Relaxed surfaces of FeGa2Co5 (P4/mmm)

Miller indices refer to the conventional cell with roughly a = 4.0 Å, c = 5.7 Å. A slab's termination, or an adsorbate's site, needn't be the most stable one. Unless it was free, the lattice is the bulk crystal's, which may come from another functional.

A (100) slab (15 Co, 3 Fe and 6 Ga atoms, net moment 32.1 μB), relaxed in r2SCAN with the first 8 atoms held:
24
Lattice="4.0188 0 0 0 5.6976 0 0 0 24.1869" pbc="T T F"
Fe 0 0 11.089
Co 2.009 1.442 11.089
Ga 0 2.849 11.089
Co 2.009 4.256 11.089
Ga 2.009 0 13.098
Co 0 1.442 13.098
Co 2.009 2.849 13.098
Co 0 4.256 13.098
Ga 0 2.849 6.877
Fe 0 0 7.133
Co 2.009 1.445 7.158
Co 2.009 4.252 7.158
Co 0 1.457 9.041
Co 0 4.241 9.041
Ga 2.009 0 9.116
Co 2.009 2.849 9.08
Fe 0 0 15.149
Co 2.009 1.422 15.092
Ga 0 2.849 15.102
Co 2.009 4.276 15.092
Co 2.009 2.849 16.997
Co 0 1.464 17.075
Co 0 4.233 17.075
Ga 2.009 0 17.208

A (112) slab (30 Co, 6 Fe and 12 Ga atoms, net moment 65 μB), relaxed in r2SCAN:
48
Lattice="5.6834 0 0 0 8.0476 0 0 0 24.2241" pbc="T T F"
Ga 2.842 0.012 6.91
Ga 2.842 4.018 6.979
Co 1.403 1.989 7.127
Co 4.281 1.989 7.127
Co 0 0.004 7.184
Fe 0 4.027 7.176
Co 1.423 6.066 7.167
Co 4.26 6.066 7.167
Co 1.454 0.003 9.079
Co 4.229 0.003 9.079
Ga 0 2.005 9.117
Fe 2.842 2.027 9.075
Co 1.424 4.05 9.09
Co 4.26 4.05 9.09
Ga 0 6.07 9.127
Co 2.842 6.057 9.077
Fe 0 0.021 11.096
Ga 2.842 0.017 11.109
Co 1.423 2.048 11.124
Co 4.261 2.048 11.124
Co 0 4.045 11.103
Ga 2.842 4.049 11.102
Co 1.42 6.042 11.11
Co 4.264 6.042 11.11
Co 1.422 0.039 13.114
Co 4.262 0.039 13.114
Ga 0 2.032 13.122
Co 2.842 2.036 13.121
Co 1.419 4.033 13.1
Co 4.264 4.033 13.1
Ga 0 6.064 13.116
Fe 2.842 6.06 13.128
Co 0 0.023 15.147
Ga 2.842 0.011 15.097
Co 1.418 2.03 15.134
Co 4.265 2.03 15.134
Fe 0 4.054 15.149
Ga 2.842 4.076 15.107
Co 1.387 6.078 15.145
Co 4.296 6.078 15.145
Fe 2.842 2.054 17.048
Co 2.842 6.077 17.04
Co 1.419 0.015 17.057
Co 4.265 0.015 17.057
Co 1.439 4.092 17.097
Co 4.244 4.092 17.097
Ga 0 2.063 17.245
Ga 0 6.069 17.314

A (113) slab (35 Co, 7 Fe and 14 Ga atoms, net moment 76.5 μB), relaxed in r2SCAN with the first 20 atoms held:
56
Lattice="5.6834 0 0 2.8417 10.2537 0 0 0 24.7838" pbc="T T F"
Ga 2.842 7.111 10.608
Co 5.683 7.111 10.608
Co 4.263 9.075 10.988
Co 7.104 9.075 10.988
Fe 2.842 0.803 11.398
Ga 5.683 0.803 11.398
Co 1.421 2.786 11.807
Co 4.263 2.786 11.807
Co 2.842 4.749 12.187
Ga 5.683 4.749 12.187
Co 4.263 6.712 12.568
Co 7.104 6.712 12.568
Fe 2.842 8.694 12.977
Ga 5.683 8.694 12.977
Co 1.421 0.423 13.386
Co 4.263 0.423 13.386
Ga 2.842 2.386 13.766
Co 5.683 2.386 13.766
Co 1.421 4.349 14.147
Co 4.263 4.349 14.147
Co 4.277 9.844 7.188
Co 7.09 9.845 7.188
Ga 5.684 1.579 7.325
Co 2.842 1.521 7.59
Co 1.426 3.517 7.869
Co 4.258 3.517 7.869
Ga 5.684 5.538 8.147
Fe 2.842 5.484 8.321
Co 4.257 7.524 8.64
Co 7.111 7.524 8.64
Co 2.842 9.44 8.967
Ga 5.684 9.48 9.079
Co 1.388 1.195 9.439
Co 4.296 1.196 9.439
Ga 2.842 3.145 9.824
Fe 5.683 3.158 9.793
Co 4.265 5.15 10.211
Co 7.102 5.15 10.211
Ga 2.842 6.352 14.537
Fe 5.684 6.337 14.572
Co 4.292 8.317 14.965
Co 7.075 8.316 14.965
Ga 5.683 0.018 15.289
Co 2.842 0.009 15.352
Co 1.402 2.023 15.739
Co 4.281 2.023 15.739
Fe 2.842 3.99 16.101
Ga 5.683 4.014 16.247
Co 4.239 5.992 16.498
Co 7.128 5.992 16.498
Co 2.842 7.908 16.814
Ga 5.683 7.898 17.091
Co 4.213 9.887 17.228
Co 7.154 9.887 17.228
Fe 5.683 1.516 17.592
Ga 2.842 1.529 17.663

A (111) slab (40 Co, 8 Fe and 16 Ga atoms, net moment 88 μB), relaxed in r2SCAN:
64
Lattice="5.6834 0 0 0 12.7338 0 0 0 24.3118" pbc="T T F"
Fe 0 12.678 7.209
Ga 2.842 12.709 7.151
Co 1.407 10.814 7.758
Co 4.277 10.814 7.758
Co 1.349 4.641 7.872
Co 4.334 4.641 7.872
Ga 0 2.604 8.209
Ga 2.842 8.824 8.188
Co 2.842 2.701 8.402
Co 0 8.933 8.401
Co 1.357 6.935 8.884
Co 4.326 6.935 8.884
Co 1.39 0.699 8.962
Co 4.293 0.699 8.962
Fe 2.842 11.463 9.614
Fe 0 5.103 9.723
Ga 2.842 5.109 9.719
Ga 0 11.459 9.654
Co 1.449 9.526 10.214
Co 4.235 9.526 10.214
Co 1.406 3.165 10.269
Co 4.277 3.165 10.269
Ga 0 7.621 10.812
Co 2.842 7.611 10.786
Co 0 1.3 10.883
Ga 2.842 1.272 10.87
Co 1.417 12.126 11.529
Co 4.266 12.126 11.529
Co 1.43 5.771 11.606
Co 4.254 5.771 11.606
Fe 0 10.187 12.118
Ga 2.842 10.189 12.121
Ga 0 3.838 12.191
Fe 2.842 3.84 12.193
Co 1.412 8.257 12.706
Co 4.271 8.257 12.706
Co 1.424 1.901 12.782
Co 4.259 1.901 12.782
Ga 0 0.022 13.442
Co 2.842 12.727 13.428
Co 0 6.417 13.526
Ga 2.842 6.406 13.5
Co 1.436 10.862 14.043
Co 4.248 10.862 14.043
Co 1.393 4.502 14.097
Co 4.29 4.502 14.097
Ga 0 8.919 14.593
Fe 2.842 8.925 14.589
Fe 0 2.564 14.698
Ga 2.842 2.568 14.658
Co 1.451 0.595 15.35
Co 4.232 0.595 15.35
Co 1.484 7.093 15.428
Co 4.199 7.093 15.428
Co 2.842 5.094 15.911
Co 0 11.326 15.91
Ga 0 5.203 16.124
Ga 2.842 11.424 16.103
Co 1.493 9.386 16.44
Co 4.191 9.386 16.44
Co 1.435 3.213 16.553
Co 4.248 3.213 16.553
Fe 2.842 1.349 17.103
Ga 0 1.319 17.161
